Computed properties of LuLiSSe (C2/m)

This crystal was built from ScCuSSe (C2/m; itself a constructed crystal) by replacing Sc by Lu, then replacing Cu by Li.

Method
The geometry is from PBEsol (GPAW, 550 eV cutoff) under symmetry constraints. Single-point runs followed with the hybrid HSE06 (VASP). Values from the machine-learned potential PET-OMat-S+D3(BJ) and r2SCAN (VASP) follow a separate relaxation.

Computing times, on virtual CPUs of a shared Intel Xeon server
Method | k-points | One run
PBEsol (GPAW) | 7×4×7 | 12 min on 2 CPUs
r2SCAN (VASP) | 7×4×7 | not given
TM (VASP) | 7×4×7 | not given
HSE06 (VASP) | 4×3×4 | not given
PET-OMat-S+D3(BJ) | n/a | under 1 s on 1 CPU
One run is the wall time to compute the 8-atom cell from scratch, at fixed geometry with those k-points, plus any analysis of its bands, orbitals and charges, which differs between methods.

The formation energy's elemental references include the S8 molecule.

Properties
Method | Band gap (eV) | Formation energy (eV/atom) | Volume per atom (Å³) | Harmonic-mean electron mass (m_e)
PBEsol | 1.74 | −1.727 | 22.17 | n/a
HSE06 | 2.78 | n/a | n/a | n/a
PET-OMat-S+D3(BJ) | n/a | −1.817 | 21.75 | n/a
r2SCAN | 2.34 | −1.982 | 22.69 | 0.628

In PBEsol the gap is direct; the valence edge is mainly Se p and S p; the conduction edge is mainly Lu d.

Stability
At 0 K, PET-OMat-S+D3(BJ) finds it unstable against strain.

Structure
data_LuLiSSe
_symmetry_space_group_name_H-M 'C2/m'
_symmetry_Int_Tables_number 12
_cell_length_a 14.778
_cell_length_b 3.861
_cell_length_c 6.783
_cell_angle_alpha 90
_cell_angle_beta 113.58
_cell_angle_gamma 90
loop_
_atom_site_label
_atom_site_fract_x
_atom_site_fract_y
_atom_site_fract_z
S1 0.3593 0 0.0161
Lu1 0.2475 0 0.2437
Li1 0.0502 0 0.7607
Se1 0.1324 0 0.4831

Li has 2 S at 2.49 and 2 Se at 2.54 to 2.62 Å; Lu has 3 S at 2.66 to 2.67 and 3 Se at 2.77 to 2.78 Å.